Relaxed point defects in LuIn3O6 (P-3)

Each is one defect in a periodic cell, named by the atoms that it adds and removes. Nearby atoms may have rearranged, and its site needn't be the most stable one. Unless it was free, the lattice is the bulk crystal's, which may come from another functional.

Lu in place of one O atom (In54Lu19O107, charge +4, atomic moments summing to 0.7 μB), loosely relaxed in r2SCAN:
180
Lattice="8.3116 4.7987 0 0 9.5974 0 0 0 29.2524" pbc="T T T"
Lu 0.029 3.194 0.315
Lu 5.548 3.212 0.315
Lu 2.769 7.982 0.316
O 6.379 7.792 1.243
O 3.582 9.78 1.235
O 6.703 11.209 1.242
O 1.144 1.59 1.287
O 3.595 3.009 1.259
O 0.834 4.982 1.27
O 6.368 4.981 1.291
O 3.924 6.394 1.263
O 0.823 7.812 1.287
Lu 5.556 9.596 1.982
Lu 2.789 4.795 2.131
Lu 0.007 9.591 2.15
Lu 0.007 6.39 2.819
Lu 5.546 6.407 2.816
Lu 2.793 11.179 2.807
O 4.633 8.204 3.709
O 7.198 9.495 3.693
O 4.801 11.071 3.693
O 2.012 3.369 3.781
O 4.42 4.832 3.825
O 1.957 6.209 3.799
O 7.485 6.243 3.838
O 1.671 9.594 3.831
O 7.486 12.951 3.824
In 0.087 3.197 4.559
In 5.526 3.224 4.622
In 2.75 7.962 4.638
In 5.54 9.593 5.024
In 2.772 4.813 5.307
In 0.014 9.588 5.292
O 0.756 1.806 6.196
O 3.913 3.217 6.23
O 6.398 4.528 6.205
O 0.798 4.611 6.154
O 1.175 8.039 6.222
O 3.581 6.627 6.273
O 6.27 11.187 6.347
O 6.419 8.147 6.427
O 3.788 9.484 6.406
In 5.551 6.278 6.919
In 2.717 1.649 7.01
In 0.031 6.42 6.991
In 0.001 3.18 7.739
In 5.497 3.24 7.816
In 2.72 8.033 7.838
In 5.531 9.623 7.896
O 7.087 6.408 8.543
O 7.474 12.621 8.542
O 1.943 3.066 8.573
O 4.667 5.073 8.569
O 1.609 6.418 8.609
O 1.852 9.848 8.581
O 7.512 9.757 8.555
O 4.392 11.21 8.737
O 4.486 8.244 9.13
In 8.222 4.796 9.45
In 2.735 4.843 9.466
In 2.598 1.688 10.113
In 5.513 6.409 10.134
In 8.248 11.161 10.1
O 6.38 11.13 10.945
O 0.725 1.426 11.018
O 3.556 3.387 10.986
O 1.098 4.8 11.011
O 6.602 4.788 11.006
O 3.564 6.214 11.041
O 0.706 8.159 11.012
Lu 5.072 9.557 11.049
O 6.426 8.035 11.051
In 2.578 7.893 11.91
In 8.274 8.02 11.928
In 5.51 12.767 11.884
In 2.746 4.752 12.558
In 8.221 4.794 12.57
O 4.492 10.962 12.925
O 4.427 8.017 13.237
O 1.615 3.186 13.428
O 4.685 4.524 13.448
O 1.858 9.337 13.446
O 1.954 6.522 13.463
O 7.48 6.561 13.486
O 7.521 9.433 13.46
O 7.09 12.778 13.482
In 5.547 9.588 14.149
In 5.5 6.369 14.199
In 2.723 11.161 14.194
In 0.007 6.416 14.296
In 0.033 3.179 15.039
In 2.72 7.956 15.021
In 5.557 3.323 15.106
O 3.784 9.714 15.628
O 6.432 11.055 15.606
O 6.272 8.024 15.667
O 1.185 1.562 15.806
O 3.589 2.978 15.754
O 6.391 5.083 15.824
O 3.923 6.387 15.777
O 0.767 7.796 15.84
O 0.788 4.998 15.874
In 0.016 0.01 16.715
In 2.773 4.785 16.685
In 5.543 9.606 17.004
In 2.754 1.641 17.408
In 5.524 6.373 17.418
In 0.095 6.4 17.495
O 1.93 3.402 18.203
O 4.42 4.744 18.175
O 2.046 6.236 18.214
O 7.512 6.261 18.177
O 1.681 9.577 18.18
O 7.451 12.955 18.162
O 4.76 8.129 18.305
O 7.212 9.661 18.316
O 4.661 11.019 18.301
In 0.014 3.206 19.144
In 5.545 12.797 19.146
In 2.794 8.009 19.155
In 0.01 0.007 19.822
In 2.79 4.802 19.832
In 5.558 9.599 20.011
O 0.842 1.782 20.618
O 3.913 3.2 20.64
O 0.834 4.636 20.632
O 6.372 4.639 20.609
O 3.609 6.582 20.648
O 1.13 7.99 20.603
O 6.699 7.973 20.654
O 3.582 9.429 20.662
O 6.387 11.406 20.656
In 2.773 1.614 21.53
In 0.026 6.402 21.533
In 5.55 6.385 21.532
In 0.012 3.197 22.245
In 2.781 7.998 22.25
In 5.555 12.8 22.248
O 1.965 3.029 23.049
O 4.744 7.831 23.042
O 1.942 9.773 23.046
O 7.481 9.773 23.039
O 4.428 11.184 23.043
O 7.513 12.627 23.046
O 4.719 4.97 23.052
O 1.657 6.393 23.053
O 7.198 6.385 23.05
In 2.78 4.798 23.947
In 0.009 9.597 23.947
In 5.55 9.598 23.951
In 0.009 6.398 24.612
In 5.552 6.397 24.612
In 2.78 11.194 24.611
O 0.857 1.406 25.488
O 3.573 3.359 25.487
O 1.14 4.83 25.489
O 6.681 4.828 25.489
O 3.628 6.205 25.487
O 0.804 8.159 25.487
O 6.344 8.159 25.487
O 3.91 9.628 25.49
O 6.398 11.003 25.488
Lu 0.01 3.198 26.361
Lu 2.78 7.999 26.361
Lu 5.552 12.797 26.361
Lu 2.782 4.798 27.083
Lu 0.01 9.596 27.082
Lu 5.551 9.595 27.078
O 1.641 3.201 27.991
O 4.736 4.609 27.992
O 1.968 6.583 27.993
O 7.517 6.584 27.994
O 4.413 8.005 27.999
O 1.959 9.401 27.993
O 7.499 9.405 28.001
O 4.745 11.378 27.999
O 7.18 12.803 27.994
Lu 0.005 6.396 28.858
Lu 5.555 6.401 28.856
Lu 2.785 11.189 28.852

In in place of one O atom (In55Lu18O107, charge +1), loosely relaxed in r2SCAN:
180
Lattice="8.3116 4.7987 0 0 9.5974 0 0 0 29.2524" pbc="T T T"
Lu 0.005 3.197 0.319
Lu 2.778 7.992 0.319
Lu 5.549 12.792 0.319
O 1.151 1.598 1.221
O 3.591 3.003 1.22
O 0.82 4.983 1.23
O 6.364 4.986 1.22
O 3.92 6.39 1.22
O 0.821 7.803 1.226
O 6.358 7.805 1.218
O 3.59 9.783 1.221
O 6.692 11.195 1.229
Lu 2.782 4.793 2.09
Lu 0.008 9.598 2.085
Lu 5.547 9.592 2.084
Lu 0.01 6.396 2.815
Lu 5.547 6.394 2.812
Lu 2.78 11.191 2.799
O 1.947 3.381 3.718
O 4.413 4.775 3.703
O 1.99 6.23 3.697
O 7.521 6.226 3.697
O 4.713 8.19 3.698
O 1.647 9.576 3.714
O 7.181 9.566 3.692
O 4.748 11.028 3.718
O 7.474 12.992 3.697
In 2.784 7.989 4.546
In 8.311 8 4.539
In 5.555 12.804 4.553
In 2.768 4.817 5.239
In 5.574 9.599 5.232
In 8.305 14.375 5.232
O 0.788 1.781 6.081
O 3.933 3.226 6.095
O 0.819 4.64 6.106
O 6.383 4.633 6.15
O 1.13 7.986 6.112
O 3.622 9.389 6.089
O 6.384 11.377 6.132
O 3.597 6.57 6.154
O 6.658 8.003 6.151
In 2.777 11.192 6.679
In 0.016 6.402 6.995
In 5.542 6.398 6.998
In 0.008 3.19 7.628
In 2.766 8.001 7.644
In 5.556 3.21 7.652
O 2.021 3.116 8.348
O 1.84 9.79 8.364
O 4.48 11.09 8.389
O 4.731 4.965 8.57
O 7.183 6.435 8.585
O 1.638 6.458 8.596
O 4.67 7.851 8.622
O 7.581 9.756 8.573
O 7.464 12.585 8.604
In 5.657 9.58 9.336
In 8.278 4.78 9.41
In 2.765 4.851 9.397
In 2.76 1.639 9.6
In 5.542 6.393 10.12
In 8.311 11.195 10.152
O 0.825 1.435 10.938
O 3.587 3.318 10.946
O 1.146 4.776 10.985
O 6.677 4.796 10.992
O 3.613 6.172 11.009
O 0.817 8.183 11.039
O 6.272 8.215 11.004
O 6.278 10.958 10.996
In 5.546 3.205 11.83
In 8.289 7.97 11.804
In 2.767 7.894 11.871
In 2.866 10.852 12.081
In 2.763 4.754 12.571
In 8.223 4.761 12.602
In 5.706 9.549 12.687
O 1.839 2.925 13.279
O 4.723 4.551 13.417
O 1.98 6.564 13.423
O 7.477 6.589 13.403
O 4.383 8.033 13.402
O 7.658 9.378 13.406
O 4.581 11.257 13.411
O 7.139 12.709 13.398
O 1.895 9.53 13.53
In 0.046 6.394 14.331
In 5.516 6.373 14.287
In 2.759 1.631 14.789
In 8.258 7.977 15.038
In 5.59 12.811 15.032
In 2.789 7.967 15.052
O 0.863 4.943 15.827
O 6.402 4.997 15.828
O 3.914 6.355 15.833
O 0.821 7.831 15.842
O 6.304 7.839 15.814
O 6.668 11.147 15.805
O 1.08 1.689 16.045
O 3.713 3.023 16.028
O 3.539 9.711 16.032
In 2.781 4.797 16.779
In -0.001 9.584 16.78
In 5.546 9.589 16.78
In 0.008 6.382 17.438
In 5.547 6.393 17.433
In 2.781 11.185 17.724
O 1.948 3.399 18.331
O 4.418 4.813 18.306
O 1.956 6.215 18.271
O 7.482 6.201 18.299
O 4.736 8.158 18.301
O 1.62 9.561 18.331
O 7.194 9.585 18.272
O 4.771 11.004 18.327
O 7.489 12.951 18.267
In 5.557 3.216 19.153
In 2.789 7.971 19.154
In 8.299 7.987 19.15
In 2.773 4.799 19.889
In 0.002 9.581 19.888
In 5.557 9.591 19.889
O 0.834 1.776 20.684
O 3.906 3.179 20.679
O 0.816 4.621 20.694
O 6.367 4.617 20.699
O 3.594 6.577 20.703
O 1.139 7.976 20.692
O 6.681 7.985 20.693
O 3.59 9.426 20.68
O 6.374 11.38 20.697
In 0.005 6.39 21.548
In 5.546 6.391 21.541
In 2.775 11.191 21.557
In 0.007 3.194 22.251
In 2.772 7.993 22.253
In 5.546 12.786 22.253
O 1.956 3.02 23.09
O 4.715 4.961 23.087
O 1.65 6.389 23.096
O 7.192 6.389 23.088
O 4.726 7.82 23.084
O 1.944 9.762 23.091
O 7.486 9.76 23.094
O 4.419 11.186 23.094
O 7.497 12.617 23.093
In 2.774 4.794 23.958
In 0.001 9.592 23.958
In 5.545 9.59 23.958
In 0.003 6.391 24.63
In 5.544 6.392 24.625
In 2.774 11.191 24.633
O 0.851 1.398 25.509
O 3.564 3.357 25.51
O 1.138 4.827 25.512
O 6.677 4.828 25.511
O 3.623 6.197 25.508
O 0.793 8.156 25.51
O 6.334 8.154 25.508
O 3.907 9.625 25.511
O 6.392 10.995 25.509
Lu 0.004 3.195 26.367
Lu 2.775 7.993 26.367
Lu 5.546 12.792 26.367
Lu 2.776 4.794 27.097
Lu 0.004 9.591 27.097
Lu 5.546 9.591 27.097
O 1.632 3.199 27.984
O 4.731 4.601 27.983
O 1.964 6.584 27.986
O 7.508 6.584 27.985
O 4.401 7.996 27.983
O 1.959 9.4 27.985
O 7.501 9.402 27.984
O 4.739 11.381 27.986
O 7.174 12.794 27.985
Lu 0.005 6.392 28.862
Lu 5.547 6.394 28.856
Lu 2.777 11.192 28.852

In in place of one O atom (In55Lu18O107, charge +3), loosely relaxed in r2SCAN:
180
Lattice="8.3116 4.7987 0 0 9.5974 0 0 0 29.2524" pbc="T T T"
Lu 0.007 3.185 0.319
Lu 5.529 3.211 0.318
Lu 2.747 7.978 0.318
O 3.569 3.001 1.234
O 0.805 4.984 1.238
O 3.904 6.385 1.238
O 6.354 7.786 1.223
O 3.559 9.775 1.222
O 6.679 11.204 1.221
O 1.128 1.58 1.265
O 6.356 4.981 1.269
O 0.796 7.81 1.265
Lu 5.532 9.59 1.981
Lu 2.759 4.789 2.108
Lu 8.302 14.389 2.15
Lu 5.526 6.396 2.816
Lu 2.77 11.184 2.813
Lu 8.292 11.185 2.814
O 1.949 3.369 3.747
O 4.396 4.791 3.749
O 1.939 6.208 3.746
O 4.619 8.204 3.669
O 7.181 9.496 3.664
O 4.787 11.072 3.668
O 7.477 6.239 3.808
O 1.648 9.586 3.803
O 7.468 12.953 3.81
In 0.034 3.196 4.607
In 5.516 3.226 4.62
In 2.734 7.957 4.605
In 5.527 9.591 5.014
In 2.765 4.793 5.266
In 8.298 4.798 5.299
O 0.787 1.784 6.196
O 3.91 3.21 6.18
O 0.819 4.601 6.158
O 6.358 4.595 6.192
O 3.558 6.586 6.173
O 1.145 8.022 6.189
O 6.517 8.139 6.329
O 3.782 9.466 6.336
O 6.287 11.19 6.321
In 2.749 1.632 7.006
In 0.032 6.393 7.001
In 5.501 6.36 7.012
In 0.038 3.163 7.755
In 5.532 3.252 7.771
In 2.706 7.976 7.754
In 5.55 9.593 7.906
O 7.5 12.619 8.547
O 1.975 3.025 8.593
O 4.69 5.004 8.603
O 1.61 6.387 8.605
O 7.159 6.384 8.558
O 4.652 7.836 8.615
O 7.523 9.746 8.555
O 1.938 9.788 8.6
O 4.406 11.213 8.607
In 2.752 4.82 9.469
In 8.285 4.792 9.455
In 2.715 1.629 10.127
In 5.541 6.422 10.13
In 8.248 11.169 10.121
O 0.795 1.444 11.017
O 3.579 3.38 11.009
O 1.098 4.801 11.008
O 6.661 4.823 11.018
O 3.588 6.235 11.028
O 6.348 8.118 11.024
O 0.789 8.164 11.019
O 6.368 11.157 10.99
In 4.976 9.656 11.111
In 5.542 3.231 11.893
In 2.714 7.975 11.891
In 8.238 8.033 11.894
In 2.743 4.782 12.55
In 8.295 4.821 12.567
O 4.641 11.244 13.285
O 1.615 3.212 13.427
O 4.687 4.573 13.442
O 1.978 6.569 13.435
O 4.42 7.992 13.423
O 1.938 9.394 13.438
O 7.493 6.582 13.476
O 7.537 9.451 13.468
O 7.155 12.832 13.49
In 2.729 1.618 14.249
In 5.576 9.591 14.177
In 5.533 6.35 14.253
In 0.043 6.445 14.272
In 0.052 3.205 15.023
In 5.532 3.255 15.031
In 2.758 7.969 15.021
O 6.307 8.022 15.711
O 3.783 9.739 15.707
O 6.515 11.063 15.686
O 1.171 1.577 15.826
O 3.588 3.005 15.822
O 6.366 5.03 15.842
O 3.928 6.391 15.839
O 0.8 7.816 15.84
O 0.817 5.012 15.866
In 0.004 0.006 16.704
In 2.778 4.797 16.718
In 5.543 9.604 17.027
In 2.757 1.634 17.421
In 0.063 6.401 17.447
In 5.525 6.368 17.429
O 1.929 3.395 18.234
O 4.411 4.766 18.237
O 2.003 6.231 18.243
O 7.506 6.254 18.191
O 1.669 9.58 18.199
O 7.459 12.958 18.187
O 4.76 8.124 18.339
O 7.212 9.663 18.344
O 4.66 11.016 18.339
In 0.008 3.204 19.146
In 5.543 3.202 19.149
In 2.779 8.002 19.151
In 0.005 0.002 19.814
In 2.778 4.8 19.845
In 5.547 9.598 20.017
O 0.827 1.776 20.634
O 6.37 4.634 20.63
O 1.125 7.994 20.627
O 3.906 3.199 20.661
O 0.828 4.625 20.661
O 3.592 6.581 20.668
O 6.69 7.972 20.668
O 3.571 9.425 20.676
O 6.376 11.403 20.676
In 2.761 1.611 21.53
In 0.017 6.401 21.531
In 5.539 6.382 21.531
In 0.001 3.194 22.247
In 2.768 7.997 22.25
In 5.544 12.797 22.25
O 7.47 9.77 23.049
O 1.952 3.023 23.06
O 4.708 4.967 23.061
O 1.645 6.391 23.065
O 7.185 6.385 23.061
O 4.731 7.827 23.05
O 1.932 9.77 23.057
O 4.416 11.182 23.054
O 7.5 12.622 23.057
In 2.768 4.795 23.947
In 8.308 14.393 23.947
In 5.538 9.594 23.953
In 5.538 6.393 24.614
In 2.766 11.19 24.613
In 8.306 11.192 24.614
O 0.842 1.401 25.492
O 3.556 3.356 25.489
O 1.125 4.824 25.49
O 6.666 4.824 25.492
O 3.613 6.199 25.491
O 0.786 8.156 25.49
O 6.328 8.156 25.49
O 3.895 9.622 25.492
O 6.383 10.998 25.492
Lu 5.535 3.196 26.361
Lu 2.762 7.993 26.362
Lu 8.305 7.992 26.362
Lu 2.763 4.792 27.086
Lu 5.532 9.59 27.083
Lu 8.303 14.39 27.086
O 1.621 3.195 27.984
O 4.718 4.604 27.983
O 1.948 6.58 27.984
O 7.497 6.581 27.985
O 4.392 8 27.992
O 1.943 9.394 27.983
O 7.481 9.398 27.99
O 4.725 11.376 27.99
O 7.158 12.799 27.985
Lu 5.535 6.396 28.855
Lu 2.764 11.184 28.853
Lu 8.296 11.189 28.853

In in place of one O atom (In55Lu18O107, charge +2, atomic moments summing to 0.8 μB), relaxed in r2SCAN:
180
Lattice="8.3116 4.7987 0 0 9.5974 0 0 0 29.2524" pbc="T T T"
Lu 0.009 3.195 0.317
Lu 2.781 7.99 0.317
Lu 5.553 12.791 0.317
O 1.153 1.597 1.23
O 3.596 3.001 1.229
O 0.822 4.979 1.241
O 6.365 4.981 1.23
O 3.923 6.391 1.23
O 0.827 7.801 1.238
O 6.364 7.803 1.229
O 3.593 9.779 1.23
O 6.693 11.195 1.24
Lu 2.785 4.792 2.093
Lu 0.01 9.595 2.09
Lu 5.55 9.589 2.088
Lu 0.012 6.393 2.818
Lu 5.55 6.391 2.813
Lu 2.782 11.188 2.796
O 1.954 3.376 3.735
O 4.416 4.777 3.72
O 1.99 6.227 3.714
O 7.52 6.222 3.716
O 4.719 8.185 3.717
O 1.65 9.58 3.734
O 7.184 9.566 3.71
O 4.744 11.023 3.737
O 7.478 12.987 3.714
In 0.003 3.198 4.536
In 2.787 7.988 4.546
In 5.556 12.801 4.55
In 2.77 4.817 5.239
In 5.577 9.597 5.232
In 8.307 14.372 5.234
O 0.787 1.778 6.098
O 3.937 3.23 6.111
O 0.824 4.637 6.123
O 1.133 7.987 6.131
O 3.628 9.385 6.109
O 6.383 11.372 6.149
O 6.389 4.632 6.171
O 3.596 6.564 6.176
O 6.658 8.005 6.172
In 2.779 11.192 6.654
In 0.017 6.401 6.989
In 5.544 6.397 6.995
In 0.01 3.19 7.623
In 5.558 3.21 7.649
In 2.767 7.998 7.645
O 2.018 3.122 8.362
O 1.839 9.781 8.384
O 4.486 11.093 8.405
O 4.733 4.959 8.594
O 7.187 6.44 8.606
O 1.638 6.458 8.613
O 4.67 7.849 8.639
O 7.589 9.752 8.591
O 7.461 12.583 8.62
In 5.662 9.579 9.327
In 8.274 4.778 9.408
In 2.763 4.852 9.398
In 2.76 1.637 9.582
In 5.537 6.395 10.119
In 0.001 6.397 10.15
O 0.847 1.446 10.959
O 3.578 3.289 10.975
O 1.146 4.777 11.002
O 6.68 4.805 11.004
O 3.61 6.17 11.023
O 0.812 8.187 11.048
O 6.271 8.216 11.012
O 6.278 10.958 11.007
In 5.553 3.207 11.832
In 8.281 7.978 11.809
In 2.757 7.897 11.882
In 2.849 10.9 12.091
In 2.764 4.762 12.579
In 8.224 4.762 12.605
In 5.69 9.551 12.682
O 1.828 2.947 13.312
O 4.725 4.555 13.416
O 1.97 6.563 13.427
O 7.476 6.591 13.4
O 4.38 8.031 13.403
O 7.638 9.38 13.407
O 4.576 11.255 13.414
O 7.138 12.712 13.401
O 1.9 9.53 13.514
In 0.037 6.392 14.336
In 5.518 6.376 14.294
In 2.762 1.621 14.798
In 8.262 7.977 15.036
In 5.587 12.812 15.037
In 2.785 7.96 15.061
O 0.863 4.943 15.815
O 6.401 4.998 15.82
O 3.912 6.351 15.824
O 0.814 7.833 15.832
O 6.306 7.839 15.804
O 6.663 11.146 15.798
O 1.075 1.683 16.03
O 3.707 3.025 16.017
O 3.54 9.703 16.026
In 2.778 4.795 16.781
In 5.546 9.586 16.782
In 8.307 14.384 16.782
In 0.004 6.383 17.443
In 5.545 6.392 17.439
In 2.779 11.185 17.741
O 7.482 12.954 18.249
O 1.942 3.4 18.315
O 4.415 4.81 18.29
O 1.956 6.218 18.252
O 7.482 6.203 18.284
O 4.732 8.158 18.285
O 1.616 9.559 18.315
O 7.193 9.583 18.254
O 4.771 11.004 18.312
In 8.295 7.988 19.15
In 5.555 3.216 19.152
In 2.786 7.971 19.153
In 2.77 4.798 19.892
In 0.001 9.582 19.892
In 5.555 9.592 19.892
O 0.837 1.779 20.662
O 3.903 3.176 20.657
O 0.811 4.624 20.673
O 6.362 4.62 20.679
O 3.595 6.579 20.682
O 1.137 7.974 20.671
O 6.679 7.984 20.674
O 3.584 9.431 20.656
O 6.376 11.383 20.677
In 0.003 6.391 21.545
In 5.544 6.392 21.538
In 2.774 11.192 21.556
In 0.005 3.196 22.249
In 2.771 7.994 22.25
In 5.546 12.788 22.251
O 1.958 3.023 23.071
O 4.711 4.964 23.067
O 1.649 6.387 23.077
O 7.191 6.387 23.068
O 4.728 7.824 23.064
O 1.941 9.765 23.072
O 7.482 9.763 23.075
O 4.419 11.185 23.075
O 7.499 12.62 23.073
In 2.774 4.795 23.955
In 0.001 9.593 23.955
In 5.544 9.592 23.955
In 0.004 6.393 24.625
In 5.545 6.393 24.619
In 2.775 11.191 24.628
O 0.851 1.401 25.497
O 3.569 3.358 25.496
O 1.139 4.826 25.5
O 6.677 4.828 25.499
O 3.623 6.199 25.496
O 0.797 8.157 25.496
O 6.338 8.155 25.495
O 3.908 9.624 25.5
O 6.392 10.997 25.497
Lu 0.006 3.196 26.365
Lu 2.776 7.993 26.365
Lu 5.548 12.793 26.365
Lu 2.779 4.794 27.094
Lu 0.007 9.592 27.093
Lu 5.549 9.59 27.094
O 1.636 3.197 27.982
O 4.734 4.602 27.983
O 1.965 6.582 27.985
O 7.51 6.583 27.984
O 4.405 7.994 27.981
O 1.961 9.4 27.984
O 7.505 9.403 27.984
O 4.74 11.38 27.984
O 7.178 12.792 27.983
Lu 0.008 6.392 28.867
Lu 5.55 6.393 28.86
Lu 2.78 11.191 28.854

In in place of one O atom (In55Lu18O107, charge +4, atomic moments summing to 0.6 μB), loosely relaxed in r2SCAN:
180
Lattice="8.3116 4.7987 0 0 9.5974 0 0 0 29.2524" pbc="T T T"
Lu 2.767 8.004 0.349
Lu 5.524 3.212 0.363
O 0.738 4.797 1.248
O 6.537 7.803 1.206
O 3.464 2.938 1.276
O 6.392 5.002 1.294
O 3.966 6.434 1.309
O 0.831 7.7 1.335
O 3.461 9.84 1.343
O 6.689 11.157 1.251
Lu 2.778 4.829 2.098
Lu 5.505 9.541 2.073
Lu 8.308 14.245 2.23
In 0.075 3.017 2.398
Lu 5.489 6.315 2.933
Lu 8.272 11.141 2.919
Lu 2.971 11.19 3.049
O 7.324 9.298 3.632
O 1.775 3.322 3.712
O 4.369 4.644 3.687
O 1.977 6.176 3.727
O 7.561 6.32 3.743
O 4.705 8.193 3.711
O 1.644 9.615 3.732
O 4.96 10.988 3.713
O 7.491 12.994 3.737
In 2.77 7.975 4.652
In 5.588 12.785 4.728
In 0.009 3.195 5.132
In 2.817 4.819 5.373
In 0.057 9.555 5.431
In 5.509 9.564 5.38
O 3.882 3.131 6.102
O 6.379 4.654 6.138
O 3.661 6.588 6.133
O 1.156 7.929 6.15
O 3.551 9.452 6.12
O 6.432 11.33 6.14
O 0.808 1.699 6.342
O 0.934 4.635 6.313
O 6.621 8.048 6.326
In 0.025 6.382 7.153
In 5.548 6.38 7.153
In 2.795 11.178 7.159
In 2.789 7.983 7.808
In 5.564 12.774 7.826
In 0.022 3.18 8.107
O 2.016 3.006 8.645
O 4.716 4.945 8.577
O 7.175 6.347 8.648
O 1.664 6.393 8.623
O 4.73 7.804 8.616
O 1.967 9.749 8.618
O 7.489 9.788 8.648
O 4.443 11.173 8.592
O 7.519 12.619 8.582
In 2.8 4.808 9.529
In 0.03 9.564 9.531
In 5.537 9.583 9.529
In 0.013 6.388 10.266
In 5.559 6.378 10.267
In 2.793 11.189 10.27
O 0.82 1.432 11.004
O 3.619 3.382 11.027
O 1.143 4.763 11.002
O 6.69 4.764 11.018
O 3.605 6.218 11.027
O 0.838 8.17 11.033
O 6.393 8.173 11.01
O 3.918 9.577 11.022
O 6.362 11.021 11.021
In 0.013 3.19 11.933
In 2.785 7.988 11.915
In 5.555 12.785 11.923
In 2.786 4.787 12.634
In 0.009 9.588 12.634
In 5.555 9.592 12.633
O 1.65 3.188 13.436
O 4.742 4.615 13.43
O 1.95 6.566 13.423
O 7.491 6.567 13.429
O 4.422 7.987 13.43
O 1.97 9.415 13.42
O 7.511 9.414 13.427
O 4.72 11.366 13.432
O 7.191 12.784 13.439
In 0.01 6.393 14.304
In 5.549 6.393 14.303
In 2.78 11.191 14.304
In 0.007 3.194 15.018
In 2.778 7.993 15.01
In 5.548 12.792 15.017
O 1.136 1.591 15.833
O 3.598 3.023 15.84
O 0.823 4.976 15.842
O 6.364 4.978 15.843
O 3.906 6.391 15.832
O 0.829 7.823 15.839
O 6.369 7.822 15.839
O 3.593 9.774 15.842
O 6.679 11.188 15.834
In 2.774 4.795 16.681
In 0.002 9.594 16.681
In 5.544 9.595 16.68
In 0.001 6.399 17.394
In 5.541 6.396 17.394
In 2.773 11.195 17.394
O 1.95 3.369 18.244
O 1.951 6.213 18.237
O 7.49 6.214 18.242
O 4.72 8.169 18.241
O 1.636 9.603 18.247
O 7.178 9.605 18.249
O 4.723 11.017 18.244
O 7.485 12.967 18.247
O 4.41 4.802 18.252
In 8.308 7.999 19.044
In 5.537 3.2 19.067
In 2.767 7.998 19.053
In 2.766 4.8 19.772
In 8.305 4.798 19.772
In 5.535 9.6 19.771
O 0.808 1.779 20.648
O 0.822 4.628 20.649
O 3.573 6.576 20.647
O 1.121 8.003 20.637
O 6.663 8.003 20.645
O 3.595 9.424 20.642
O 3.889 3.207 20.659
O 6.367 4.632 20.666
O 6.349 11.37 20.672
In 2.759 1.596 21.442
In 0 6.403 21.449
In 5.526 6.409 21.444
In 2.756 8.004 22.142
In 8.304 8 22.12
In 5.532 3.208 22.158
O 4.688 7.814 23.045
O 4.401 11.205 23.046
O 1.894 3.027 23.11
O 4.7 4.968 23.057
O 1.628 6.434 23.064
O 7.196 6.447 23.115
O 7.508 9.731 23.111
O 1.951 9.762 23.053
O 7.477 12.629 23.05
In 2.75 4.821 23.844
In 8.311 4.8 23.841
In 5.52 9.597 23.807
In 5.495 6.379 24.536
In 2.8 11.196 24.535
In 8.28 11.24 24.547
O 0.885 1.352 25.449
O 1.154 4.898 25.445
O 6.251 8.174 25.418
O 6.336 11.044 25.445
O 3.56 3.368 25.496
O 6.653 4.839 25.484
O 3.843 9.643 25.547
O 3.625 6.229 25.551
O 0.764 8.144 25.559
Lu 8.295 8 25.874
Lu 5.532 3.225 26.328
Lu 2.741 7.996 26.368
Lu 5.531 9.595 26.946
Lu 2.736 4.799 27.008
Lu 8.297 4.853 27.001
O 7.593 9.613 27.697
O 1.664 3.072 27.846
O 7.345 6.673 27.76
O 4.809 11.358 28.028
O 4.634 4.574 28.077
O 1.981 6.573 28.076
O 4.419 8.082 28.098
O 1.853 9.428 28.137
O 7.139 12.918 28.063
Lu 2.893 11.184 28.793
Lu 8.282 11.33 28.843
Lu 5.5 6.363 28.852
Lu 8.227 8.155 28.939
